Relaxed structures from a DFT study of one Cl2 molecule in porous organosilicate glass (SiCOH) with two methyl groups to three Si (modelled as Si27C18O45H54)

They can include metastable forms, forms that only their symmetry keeps from distorting, and reference structures, such as a clean host or a free molecule. Many lattices were held, and may come from another functional. Learned potentials proposed many of the starting structures, and made any amorphous part.

A cell of the film with one added Cl2 (18 C, 2 Cl, 54 H, 45 O and 27 Si atoms), relaxed in r2SCAN+rVV10:
146
Lattice="13.1147 -0.3886 -0.0922 -0.3884 13.3201 0.3641 -0.1153 0.3827 12.5071" pbc="T T T"
O 9.875 -0.218 -0.06
C 11.608 3.268 0.057
O 3.168 1.054 0.165
H 11.433 9.838 0.315
C 10.503 10.417 0.292
Si 10.847 12.222 0.425
O 0.878 5.135 0.634
Si 2.086 11.085 0.666
Si 7.989 13.081 0.936
O 7.995 1.253 1.093
H 11.548 2.949 1.104
Si 2.333 5.684 1.103
H 9.874 10.072 1.12
O 1.725 9.64 1.265
Cl 9.92 6.695 1.415
H 7.946 4.29 1.495
Si 3.135 0.39 1.631
H 3.472 3.582 1.636
H 6.268 3.727 1.607
O 11.578 12.564 1.844
O 2.072 7.081 1.874
O 2.503 12.109 1.852
C 7.228 3.762 2.131
Cl 11.723 7.265 2.051
C 3.189 4.48 2.196
O 8.013 12.061 2.209
O 4.554 0.638 2.345
H 6.803 9.279 2.301
Si 2.076 8.58 2.446
O 1.971 1.081 2.511
Si 7.84 2.068 2.49
H 4.486 8.891 2.498
H 4.099 4.908 2.63
H 2.529 4.163 3.01
H 7.097 4.342 3.05
C 3.685 8.979 3.238
O 12.614 10.558 3.18
O 9.271 2.097 3.256
H 8.252 9.2 3.31
C 7.221 9.57 3.269
Si 11.834 11.975 3.319
Si 5.593 0.212 3.507
O 6.812 1.268 3.483
O 0.829 8.666 3.499
Si 7.24 11.395 3.477
H 3.708 10.001 3.631
O 5.735 12.03 3.563
Si 1.249 1.083 3.955
H 3.909 8.287 4.057
H 6.649 9.071 4.056
O 10.46 11.714 4.111
O 0.736 2.568 4.342
Si 0.13 9.884 4.311
O -0.407 13.407 4.283
H 10.933 5.907 4.478
Si 9.841 1.997 4.778
O 11.307 2.686 4.755
H 2.64 6.131 4.913
O 7.987 11.802 4.864
O 4.895 0.272 4.956
O 2.278 0.598 5.093
H 9.66 6.978 5.102
O 10.009 0.446 5.225
O 12.09 8.866 5.151
O 1.262 10.658 5.171
Si 9.499 12.168 5.346
Si 12.792 2.693 5.395
C 10.568 6.426 5.367
H 8.578 3.909 5.667
O 0.015 4.628 5.825
Si 3.593 0.139 5.916
H 2.945 4.677 5.865
C 2.608 5.719 5.928
H 7.747 2.376 5.992
C 8.726 2.864 5.96
H 10.301 5.666 6.109
Si 11.836 7.551 6.077
O 0.162 7.191 6.357
H 2.364 8.313 6.389
Si 0.888 5.753 6.589
H 3.319 6.267 6.551
Si 1.94 10.688 6.647
H 12.709 0.597 6.71
H 3.877 9.182 6.691
O 3.015 11.901 6.699
H 9.853 10.198 6.77
C 12.914 1.653 6.915
C 9.929 11.282 6.895
H 9.142 2.854 6.973
C 2.824 9.105 6.981
H 3.884 2.226 7.187
H 10.961 11.504 7.192
C 3.816 1.16 7.426
H 0.8 2.11 7.447
O 11.324 8.104 7.515
H 12.202 1.992 7.675
O 0.718 10.963 7.696
H 9.267 11.586 7.712
H 4.733 0.876 7.951
H 2.769 8.807 8.032
H 2.976 1.017 8.115
O 0.896 5.448 8.19
H 4.778 10.279 8.847
H 4.699 7.312 8.989
Si 11.604 8.04 9.112
Si 0.508 10.83 9.294
O 12.33 6.626 9.444
H 4.452 5.634 9.492
O 12.594 9.254 9.541
H 2.642 3.579 9.602
Si 0.538 6.1 9.629
H 4.799 11.865 9.626
H 9.357 7.33 9.758
H 9.5 9.095 9.763
C 4.78 10.788 9.816
C 4.594 6.655 9.859
O 1.948 10.527 9.948
O -0.089 12.218 9.879
H 4.027 2.553 10.028
C 10.016 8.164 10.021
O 1.775 7.023 10.121
H 5.703 10.521 10.338
C 3.209 3.153 10.436
H 5.535 6.686 10.417
O 0.252 4.88 10.636
O 1.39 0.978 10.664
Si 3.305 10.328 10.808
Si 3.186 7.207 10.912
H 7.031 0.28 10.96
H 3.645 3.975 11.014
H 10.174 8.148 11.102
O 3.376 8.777 11.286
Si 0.04 13.024 11.277
Si 2.132 2.147 11.528
O 11.705 13.102 11.718
H 6.923 11.922 11.806
H 11.064 2.854 11.948
H 9.868 10.572 11.862
O 3.204 11.289 12.128
Si 0.113 4.375 12.182
C 6.656 12.916 12.179
O 1.014 3.026 12.298
O 3.143 6.349 12.291
O 0.673 12.041 12.403
H 10.875 4.548 12.45
H 5.641 12.862 12.588

A cell of the film with one added Cl2 (18 C, 2 Cl, 54 H, 45 O and 27 Si atoms), relaxed in r2SCAN+rVV10:
146
Lattice="13.1147 -0.3886 -0.0922 -0.3884 13.3201 0.3641 -0.1153 0.3827 12.5071" pbc="T T T"
C 11.537 3.222 0.068
O 3.116 1.027 0.161
O 9.421 12.898 0.338
H 11.539 9.753 0.434
C 10.586 10.287 0.365
Si 10.836 12.111 0.444
O 0.805 5.077 0.694
Si 2.036 11.059 0.666
Cl 6.87 6.807 0.805
Si 7.944 12.895 1.01
O 7.986 1.092 1.122
H 11.479 2.87 1.104
Si 2.252 5.661 1.149
H 9.946 9.95 1.19
H 8.09 4.158 1.284
O 1.65 9.623 1.27
H 6.381 3.674 1.396
Si 3.14 0.356 1.623
H 3.418 3.584 1.724
O 2.489 12.078 1.843
O 11.571 12.534 1.839
C 7.331 3.716 1.939
O 1.949 7.064 1.891
H 4.473 8.802 2.191
O 4.589 0.588 2.283
C 3.142 4.499 2.261
O 7.967 11.904 2.306
Si 7.864 2.025 2.444
Si 2.069 8.569 2.438
O 2.023 1.057 2.554
H 4.061 4.952 2.65
H 7.206 4.363 2.813
H 6.61 9.151 2.905
C 3.776 8.911 3.031
H 2.51 4.207 3.105
O 9.289 2.071 3.222
O 12.653 10.575 3.203
Si 11.846 11.978 3.326
H 3.883 9.929 3.422
Si 5.58 0.279 3.523
O 6.786 1.352 3.471
O 0.957 8.735 3.616
H 8.189 9.184 3.705
C 7.167 9.579 3.74
Si 7.234 11.412 3.676
O 5.745 12.084 3.73
H 4.084 8.209 3.813
O -0.026 0.119 3.906
Si 1.244 1.11 3.965
H 11.304 6.333 3.99
O 10.477 11.72 4.131
O 0.717 2.607 4.274
Si 0.246 9.977 4.363
Si 9.886 2.056 4.739
O 11.308 2.833 4.699
H 6.704 9.239 4.672
H 9.88 7.065 4.759
O 4.83 0.452 4.934
C 10.825 6.546 4.951
O 8.039 11.967 4.977
H 2.787 6.17 5.072
O 10.171 0.531 5.219
O 2.213 0.666 5.171
O 1.365 10.841 5.156
Si 12.802 2.778 5.331
O 12.258 8.995 5.288
H 10.604 5.585 5.426
Si 9.587 12.253 5.39
H 8.532 3.916 5.612
O 0.102 4.696 5.754
Si 3.577 0.269 5.947
H 7.765 2.35 5.932
C 8.723 2.879 5.909
H 3.052 4.724 6.049
Si 11.923 7.572 6.007
C 2.692 5.759 6.083
H 2.432 8.439 6.279
O 0.236 7.229 6.408
Si 0.932 5.775 6.626
H 3.954 9.284 6.601
Si 2.025 10.803 6.643
H 12.658 0.696 6.661
H 3.347 6.324 6.751
H 9.921 10.301 6.838
O 3.082 12.029 6.758
C 12.884 1.748 6.86
H 9.131 2.89 6.925
C 2.904 9.202 6.901
C 10.056 11.383 6.937
H 3.823 2.38 7.191
H 11.113 11.558 7.168
C 3.815 1.313 7.437
H 0.767 2.187 7.402
O 11.196 7.913 7.421
H 12.172 2.11 7.609
O 0.797 11.024 7.693
H 9.463 11.734 7.787
H 4.766 1.077 7.926
H 2.859 8.854 7.938
H 3.01 1.135 8.159
O 0.827 5.402 8.212
H 4.696 10.161 8.847
Si 11.514 7.986 9.015
H 4.703 7.247 9.062
O 12.448 9.273 9.334
Si 0.455 10.797 9.254
O 12.307 6.638 9.45
H 4.522 11.811 9.45
H 2.564 3.582 9.626
H 4.442 5.569 9.557
Si 0.493 6.082 9.646
H 9.283 7.256 9.707
H 9.398 9.023 9.675
C 4.629 10.765 9.755
C 4.577 6.588 9.929
C 9.933 8.105 9.941
O -0.112 12.179 9.879
H 3.965 2.575 10.046
O 1.81 10.363 10.008
O 1.756 6.978 10.12
H 5.574 10.666 10.296
C 3.132 3.152 10.457
H 5.505 6.621 10.509
O 1.319 0.96 10.666
O 0.185 4.884 10.674
Si 3.214 10.254 10.81
Si 3.149 7.151 10.947
H 10.107 8.113 11.021
H 3.549 3.972 11.052
O 3.352 8.72 11.321
Si -0.012 12.99 11.273
Si 2.066 2.121 11.536
H 6.496 13.401 11.453
O 11.634 13.026 11.704
H 10.998 2.826 11.933
H 9.984 10.388 11.933
H 6.919 11.74 11.87
O 3.136 11.243 12.11
Si 0.047 4.344 12.209
O 0.943 2.99 12.311
O 3.057 6.304 12.33
C 6.59 12.699 12.287
O 0.625 12.035 12.418
H 10.803 4.503 12.486
Cl 6.661 9.05 12.614
H 5.597 12.559 12.727

A cell of the film with one added Cl2 (18 C, 2 Cl, 54 H, 45 O and 27 Si atoms), relaxed in r2SCAN+rVV10:
146
Lattice="13.1147 -0.3886 -0.0922 -0.3884 13.3201 0.3641 -0.1153 0.3827 12.5071" pbc="T T T"
O 9.893 -0.181 0.002
C 11.532 3.226 0.033
O 3.112 1.02 0.2
C 10.422 10.418 0.349
H 11.331 9.808 0.388
Si 10.837 12.212 0.45
Si 8.411 -0.157 0.67
O 0.816 5.05 0.653
Si 2.034 11.027 0.695
O 8.04 1.368 1.099
H 11.466 2.869 1.066
Si 2.252 5.626 1.146
H 9.78 10.119 1.184
O 1.683 9.582 1.3
H 6.207 3.771 1.551
H 7.851 4.433 1.555
Si 3.131 0.335 1.655
H 3.404 3.535 1.698
O 11.624 12.533 1.845
O 1.945 7.016 1.91
O 2.459 12.061 1.87
C 7.133 3.842 2.13
H 6.853 9.52 2.071
O 4.592 0.544 2.297
C 3.111 4.435 2.251
H 4.511 8.675 2.294
O 8.083 12.252 2.389
Si 7.814 2.176 2.493
Si 2.082 8.518 2.464
O 2.028 1.046 2.596
H 4.016 4.874 2.684
H 2.45 4.12 3.065
H 6.915 4.383 3.057
C 3.78 8.842 3.093
H 8.243 9.236 3.133
C 7.228 9.649 3.091
O 12.719 10.551 3.186
O 9.224 2.28 3.29
Si 11.891 11.94 3.318
H 3.894 9.874 3.442
Si 5.604 0.248 3.522
O 6.801 1.327 3.46
Si 7.29 11.427 3.544
O 0.965 8.686 3.635
O 5.797 12.062 3.721
H 6.598 9.067 3.766
H 4.032 8.173 3.923
Si 1.254 1.072 4.012
H 11.228 6.368 3.982
O 10.515 11.623 4.091
O -0.402 13.394 4.304
O 0.715 2.559 4.356
Si 0.272 9.946 4.368
Si 9.832 2.02 4.777
O 11.294 2.716 4.799
H 9.823 7.085 4.801
O 4.861 0.401 4.94
H 2.666 6.117 4.937
O 10.014 0.431 5.042
C 10.773 6.564 4.959
O 8.079 11.637 4.967
O 2.24 0.616 5.199
O 1.395 10.795 5.171
O 12.26 8.985 5.28
Si 9.599 12.137 5.335
Si 12.79 2.702 5.419
H 10.566 5.595 5.423
O 0.046 4.629 5.85
H 8.594 3.814 5.92
H 3.003 4.693 5.924
Si 3.613 0.22 5.961
H 7.748 2.262 6.039
C 2.642 5.727 5.96
Si 11.901 7.569 6.003
C 8.733 2.738 6.07
O 0.198 7.19 6.391
H 2.387 8.379 6.389
Si 0.921 5.752 6.618
H 3.34 6.308 6.569
H 3.944 9.208 6.562
Cl 7.218 9.703 6.625
H 12.751 0.597 6.721
Si 2.052 10.764 6.66
O 3.12 11.981 6.769
C 12.9 1.66 6.939
C 2.916 9.162 6.936
H 10.193 10.342 6.906
C 10.179 11.435 6.928
H 9.15 2.591 7.072
H 11.204 11.772 7.122
H 3.86 2.335 7.202
C 3.86 1.268 7.448
O 11.197 7.938 7.422
H 0.765 2.154 7.511
H 12.144 1.962 7.672
O 0.82 11.007 7.703
Cl 6.643 8.162 7.764
H 9.553 11.762 7.764
H 4.815 1.036 7.931
H 2.942 8.87 7.99
H 3.061 1.086 8.175
O 0.933 5.445 8.22
H 4.753 10.236 8.884
H 4.497 7.157 8.963
Si 11.532 7.969 9.014
Si 0.492 10.768 9.266
O 12.28 6.582 9.408
O 12.522 9.209 9.351
H 2.595 3.539 9.638
H 4.326 5.504 9.566
Si 0.499 6.078 9.648
H 4.617 11.853 9.583
H 9.298 7.29 9.733
H 9.447 9.051 9.696
C 4.692 10.788 9.825
C 4.476 6.543 9.87
O -0.111 12.134 9.897
C 9.968 8.125 9.96
O 1.863 10.373 10.011
H 3.992 2.533 10.08
O 1.691 7.02 10.209
H 5.453 6.625 10.358
H 5.628 10.629 10.368
C 3.154 3.112 10.478
O 0.198 4.847 10.638
O 1.373 0.895 10.678
Si 3.253 10.259 10.837
Si 3.127 7.153 10.966
H 10.158 8.13 11.037
H 7.011 0.176 11.086
H 3.564 3.935 11.074
O 3.395 8.716 11.327
Si 0.01 12.949 11.287
Si 2.077 2.085 11.547
O 11.67 13.043 11.706
H 10.973 2.844 11.895
H 9.781 10.572 11.923
O 3.144 11.232 12.147
H 6.904 11.866 12.075
Si 0.047 4.316 12.176
O 0.923 2.949 12.284
O 3.083 6.303 12.351
O 0.615 11.975 12.435
C 6.655 12.893 12.363
H 10.816 4.52 12.458
H 5.65 12.887 12.798

A cell of the film with one added Cl2 (18 C, 2 Cl, 54 H, 45 O and 27 Si atoms), relaxed in r2SCAN+rVV10:
146
Lattice="13.1147 -0.3886 -0.0922 -0.3884 13.3201 0.3641 -0.1153 0.3827 12.5071" pbc="T T T"
O 9.884 -0.204 -0.007
O 3.025 0.982 0.132
C 11.442 3.186 0.078
H 11.194 9.726 0.489
C 10.306 10.366 0.453
Si 10.79 12.145 0.462
Si 8.403 -0.109 0.655
O 0.785 4.901 0.686
Si 2.019 10.985 0.706
O 8.106 1.442 1.045
H 11.39 2.823 1.11
Si 2.197 5.548 1.151
O 1.675 9.554 1.34
H 9.69 10.134 1.328
H 6.409 3.962 1.451
H 8.095 4.509 1.488
Si 3.093 0.331 1.601
H 3.415 3.521 1.791
O 11.616 12.478 1.832
O 1.834 6.961 1.854
O 2.452 12.048 1.852
C 7.325 3.972 2.05
O 4.562 0.6 2.204
H 6.73 9.572 2.226
C 3.103 4.438 2.303
H 4.455 8.564 2.254
Si 7.877 2.262 2.431
O 8.028 12.315 2.38
Si 2.03 8.436 2.462
O 1.994 1.028 2.557
H 4.002 4.923 2.699
H 7.125 4.531 2.97
H 2.462 4.147 3.141
C 3.747 8.686 3.081
H 8.165 9.326 3.238
C 7.155 9.751 3.219
O 12.657 10.477 3.192
O 6.76 1.483 3.334
O 9.258 2.264 3.284
Si 11.862 11.888 3.312
Si 5.577 0.398 3.448
H 3.881 9.695 3.488
O 0.916 8.613 3.638
Si 7.25 11.547 3.588
O 5.764 12.205 3.744
H 11.465 6.277 3.893
H 4.02 7.962 3.857
Si 1.218 1.048 3.971
H 6.549 9.215 3.954
O 10.477 11.62 4.088
O 0.634 2.524 4.279
O -0.398 13.324 4.286
Si 0.243 9.888 4.367
H 9.969 6.991 4.532
Si 9.85 2.048 4.783
O 11.272 2.826 4.841
C 10.894 6.476 4.807
O 4.832 0.654 4.852
O 8.05 11.809 4.983
O 10.137 0.477 5.062
H 2.77 6.2 5.097
O 1.389 10.739 5.127
O 2.21 0.64 5.172
H 10.638 5.508 5.248
O 12.256 8.948 5.321
Si 9.594 12.187 5.339
Si 12.795 2.724 5.384
O 0.158 4.631 5.773
Si 3.628 0.269 5.865
H 8.505 3.785 5.892
H 7.725 2.198 5.998
C 8.688 2.716 6.048
Si 11.897 7.492 5.96
H 3.115 4.777 6.085
C 2.702 5.792 6.111
H 3.444 8.819 6.099
O 0.198 7.168 6.444
O 3.267 11.982 6.485
Si 2.134 10.823 6.567
H 12.656 0.649 6.72
Si 0.944 5.735 6.652
H 3.331 6.396 6.77
Cl 6.299 8.397 6.765
C 12.923 1.694 6.91
Cl 8.263 8.072 6.938
H 10.07 10.339 6.875
C 10.141 11.43 6.92
C 2.942 9.223 6.985
H 9.091 2.59 7.058
H 11.189 11.685 7.117
H 3.766 2.256 7.305
O 11.074 7.782 7.348
H 2.205 8.487 7.319
H 0.828 2.096 7.403
C 3.82 1.172 7.451
H 12.258 2.077 7.692
O 1.008 11.252 7.668
H 3.683 9.358 7.776
H 9.542 11.785 7.764
H 4.785 0.945 7.916
H 3.028 0.885 8.152
O 0.847 5.358 8.237
Si 11.578 7.962 8.898
O 12.735 9.096 8.947
H 4.539 7.195 9.029
Si 0.592 10.756 9.149
H 5.105 9.837 9.253
O 12.223 6.555 9.388
H 4.704 11.553 9.422
H 4.279 5.516 9.512
H 2.423 3.458 9.551
H 9.716 9.36 9.65
Si 0.421 6.022 9.655
C 4.44 6.528 9.893
H 9.37 7.641 9.906
O 1.938 10.356 9.938
O -0.173 11.961 9.911
H 3.856 2.509 10.003
C 10.152 8.405 9.96
C 4.803 10.608 9.967
O 1.632 6.945 10.204
C 2.997 3.06 10.394
H 5.393 6.541 10.431
O 1.297 0.778 10.624
O 0.078 4.819 10.664
H 5.619 10.722 10.686
Si 3.257 10.18 10.864
H 3.375 3.903 10.983
Si 3.059 7.086 10.977
H 10.471 8.494 11.002
H 7.009 0.24 11.061
Si -0.044 12.822 11.273
O 3.284 8.643 11.391
Si 1.961 2.002 11.476
O 11.609 12.896 11.684
H 10.845 2.822 11.947
H 9.617 10.496 12.063
O 3.119 11.179 12.15
H 6.85 11.935 12.085
O 0.776 2.829 12.206
Si -0.046 4.232 12.183
O 3.015 6.204 12.342
C 6.629 12.974 12.35
O 0.588 11.897 12.444
H 10.752 4.498 12.524
H 5.623 13.005 12.781

A cell of the film with one added Cl2 (18 C, 2 Cl, 54 H, 45 O and 27 Si atoms), relaxed in r2SCAN+rVV10:
146
Lattice="13.1147 -0.3886 -0.0922 -0.3884 13.3201 0.3641 -0.1153 0.3827 12.5071" pbc="T T T"
O 3.075 1.005 0.148
C 11.494 3.194 0.121
H 10.894 4.108 0.064
O 9.414 12.962 0.319
C 10.45 10.292 0.389
H 11.381 9.719 0.458
Si 10.783 12.104 0.46
O 0.802 4.982 0.726
Si 2.03 11.011 0.687
Si 7.95 13.05 1.014
O 8.072 1.274 1.093
H 11.449 2.822 1.15
Si 2.228 5.602 1.189
H 9.803 9.986 1.218
O 1.683 9.581 1.325
H 6.464 3.85 1.535
H 8.166 4.348 1.505
Si 3.127 0.335 1.61
H 3.421 3.55 1.799
O 2.512 12.051 1.835
O 1.895 7.009 1.915
O 11.521 12.482 1.867
C 7.402 3.838 2.099
O 4.577 0.611 2.253
C 3.127 4.467 2.322
H 4.48 8.624 2.344
O 7.979 12.104 2.342
O 1.997 1.006 2.549
Si 7.914 2.114 2.474
Si 2.048 8.504 2.487
H 6.748 9.328 2.531
H 4.035 4.935 2.716
H 7.251 4.409 3.021
C 3.744 8.799 3.137
H 2.488 4.176 3.163
O 12.609 10.521 3.24
O 9.319 2.074 3.289
O 6.8 1.377 3.417
Si 11.809 11.93 3.352
Si 5.581 0.328 3.49
C 7.168 9.644 3.49
H 3.869 9.831 3.486
O 0.916 8.687 3.645
H 8.189 9.25 3.559
Si 7.222 11.473 3.638
O 5.723 12.121 3.728
H 11.65 6.294 3.85
Si 1.232 1.05 3.968
H 3.985 8.127 3.968
O 10.447 11.676 4.17
O 12.68 13 4.189
O 0.712 2.546 4.294
H 6.577 9.189 4.29
H 10.113 7.005 4.386
Si 0.233 9.943 4.397
C 11.013 6.48 4.722
Si 9.889 2.02 4.813
O 11.323 2.78 4.811
O 4.84 0.556 4.9
O 8.002 11.91 4.999
H 10.719 5.507 5.127
O 2.212 0.594 5.161
H 2.86 6.14 5.166
O 1.368 10.814 5.155
O 10.139 0.479 5.265
Si 12.838 2.717 5.385
O 12.284 8.961 5.37
Si 9.546 12.203 5.424
H 8.58 3.9 5.711
O 0.169 4.634 5.784
Si 3.608 0.247 5.906
H 7.747 2.356 5.963
C 8.726 2.847 5.979
Si 11.944 7.476 5.95
H 3.135 4.72 6.18
C 2.741 5.743 6.18
H 2.411 8.424 6.275
Cl 6.377 6.938 6.371
O 0.25 7.167 6.448
H 3.956 9.209 6.641
Si 2.091 10.805 6.614
O 3.214 11.978 6.621
H 12.73 0.635 6.716
Si 0.964 5.721 6.675
Cl 8.291 7.321 6.798
H 9.875 10.238 6.846
C 12.961 1.688 6.911
H 3.348 6.341 6.865
C 2.894 9.171 6.908
H 9.107 2.814 7.005
C 9.999 11.319 6.968
H 11.048 11.504 7.222
H 3.743 2.303 7.252
O 11.081 7.7 7.326
C 3.792 1.227 7.447
H 0.854 2.124 7.43
H 12.266 2.049 7.677
O 0.942 11.163 7.715
H 9.383 11.649 7.811
H 4.755 1.019 7.924
H 2.804 8.83 7.944
H 2.998 0.974 8.158
O 0.837 5.343 8.256
Si 11.494 7.924 8.899
H 4.719 10.024 8.898
O 12.462 9.216 9.021
H 4.673 7.185 9.096
Si 0.464 10.754 9.201
H 4.4 11.705 9.337
O 12.296 6.614 9.414
H 2.474 3.507 9.585
H 4.386 5.504 9.563
H 9.416 9.037 9.577
Si 0.465 6.043 9.672
C 4.567 10.701 9.742
H 9.31 7.282 9.799
C 9.971 8.149 9.896
O -0.172 12.053 9.928
H 3.895 2.531 10.016
C 4.537 6.515 9.953
O 1.74 10.228 10.034
O 1.721 6.931 10.176
H 5.492 10.726 10.326
C 3.05 3.095 10.42
H 5.471 6.523 10.525
O 1.3 0.852 10.662
O 0.108 4.868 10.707
Si 3.166 10.181 10.811
H 3.45 3.927 11.009
Si 3.126 7.092 10.986
H 10.227 8.264 10.953
H 6.907 0.165 11.08
Si -0.042 12.895 11.302
O 3.351 8.661 11.351
Si 2.008 2.053 11.511
O 11.615 12.964 11.727
H 10.919 2.822 11.981
H 9.833 10.41 11.96
O 3.092 11.194 12.091
H 6.717 11.834 12.054
Si -0.001 4.287 12.229
O 0.86 2.907 12.267
O 3.041 6.253 12.375
C 6.532 12.872 12.351
O 0.59 11.961 12.468
H 5.535 12.917 12.804

A cell of the film with one added Cl2 (18 C, 2 Cl, 54 H, 45 O and 27 Si atoms), relaxed in r2SCAN+rVV10:
146
Lattice="13.1147 -0.3886 -0.0922 -0.3884 13.3201 0.3641 -0.1153 0.3827 12.5071" pbc="T T T"
O 3.038 0.977 0.131
C 11.464 3.183 0.104
O 9.41 12.951 0.314
H 11.364 9.701 0.447
C 10.434 10.277 0.394
Si 10.776 12.088 0.444
O 0.774 4.957 0.722
Si 2.004 11.008 0.684
Si 7.95 13.081 1.011
O 8.132 1.304 1.117
H 11.414 2.821 1.136
Si 2.194 5.589 1.188
H 9.806 9.983 1.242
O 1.618 9.582 1.312
H 6.54 3.901 1.534
Si 3.103 0.328 1.601
H 8.248 4.378 1.573
O 2.479 12.043 1.841
O 11.532 12.468 1.842
H 3.38 3.55 1.856
O 1.843 7.009 1.883
C 7.457 3.868 2.132
O 4.563 0.608 2.222
H 4.435 8.648 2.215
O 7.936 12.104 2.317
C 3.084 4.481 2.352
O 1.99 1.013 2.549
Si 7.935 2.133 2.5
Si 2.018 8.5 2.457
H 6.704 9.324 2.599
H 3.992 4.959 2.737
C 3.735 8.802 3.044
H 7.279 4.429 3.055
H 2.442 4.214 3.198
O 12.597 10.503 3.232
Si 11.804 11.918 3.331
O 6.78 1.399 3.392
O 9.316 2.069 3.355
H 3.862 9.83 3.401
Si 5.561 0.352 3.471
C 7.153 9.667 3.535
O 0.921 8.68 3.649
H 8.176 9.277 3.583
Si 7.203 11.499 3.638
O 5.703 12.142 3.739
H 11.697 6.306 3.836
H 4.023 8.123 3.854
Si 1.211 1.049 3.962
O 10.431 11.679 4.138
O 12.678 12.979 4.174
O 0.665 2.538 4.278
H 10.149 6.993 4.369
H 6.588 9.23 4.365
Si 0.236 9.94 4.393
C 11.053 6.475 4.706
O 4.81 0.604 4.872
Si 9.893 2.009 4.874
O 11.306 2.808 4.886
O 7.998 11.97 4.979
H 10.768 5.494 5.098
O 1.373 10.82 5.136
O 2.187 0.613 5.166
H 2.912 6.147 5.205
O 10.192 0.466 5.292
Si 12.843 2.732 5.399
O 12.296 8.963 5.378
Si 9.551 12.203 5.408
H 8.536 3.834 5.811
O 0.209 4.646 5.761
Si 3.596 0.269 5.89
Si 11.966 7.471 5.946
H 7.742 2.264 6.027
C 8.708 2.78 6.056
H 3.167 4.729 6.226
C 2.773 5.751 6.216
H 2.482 8.436 6.222
Cl 6.429 6.839 6.449
O 0.278 7.175 6.451
H 4.01 9.249 6.599
Si 2.116 10.811 6.586
O 3.224 11.996 6.586
Si 0.987 5.726 6.676
H 12.747 0.67 6.763
Cl 8.348 7.252 6.826
H 9.808 10.197 6.793
H 3.366 6.351 6.914
C 2.948 9.188 6.862
C 9.98 11.27 6.93
C -0.111 2.109 7.026
H 9.087 2.735 7.082
H 11.039 11.404 7.178
H 3.741 2.307 7.267
O 11.092 7.678 7.318
C 3.789 1.228 7.443
H 0.911 2.144 7.417
H 12.342 2.107 7.717
O 0.976 11.152 7.701
H 9.387 11.613 7.784
H 4.754 1.01 7.912
H 2.863 8.836 7.895
H 2.999 0.964 8.155
O 0.829 5.332 8.251
Si 11.506 7.916 8.889
H 4.734 9.998 8.931
O 12.499 9.19 8.989
H 4.677 7.185 9.121
Si 0.488 10.739 9.182
O 12.287 6.599 9.419
H 4.457 11.679 9.398
H 2.461 3.508 9.583
H 4.383 5.501 9.566
H 9.458 9.081 9.561
Si 0.456 6.027 9.67
H 9.304 7.33 9.784
C 4.594 10.665 9.786
C 9.987 8.178 9.883
O -0.168 12.032 9.903
H 3.876 2.527 10.021
C 4.533 6.506 9.969
O 1.761 10.225 10.026
O 1.714 6.911 10.177
C 3.028 3.091 10.421
H 5.515 10.654 10.376
H 5.462 6.505 10.548
O 1.269 0.854 10.627
O 0.096 4.847 10.698
Si 3.169 10.162 10.832
H 10.243 8.288 10.941
H 3.425 3.919 11.018
Si 3.112 7.072 10.997
H 6.922 0.293 11.074
Si -0.057 12.886 11.271
O 3.33 8.64 11.376
Si 1.978 2.041 11.497
O 11.593 12.937 11.694
H 10.889 2.807 11.97
H 9.793 10.39 11.98
H 6.654 11.943 12.013
O 3.084 11.175 12.111
Si -0.027 4.267 12.22
O 0.827 2.884 12.261
C 6.514 12.981 12.332
O 3.019 6.224 12.38
O 0.584 11.971 12.444
H 10.753 4.482 12.543
H 5.52 13.062 12.784
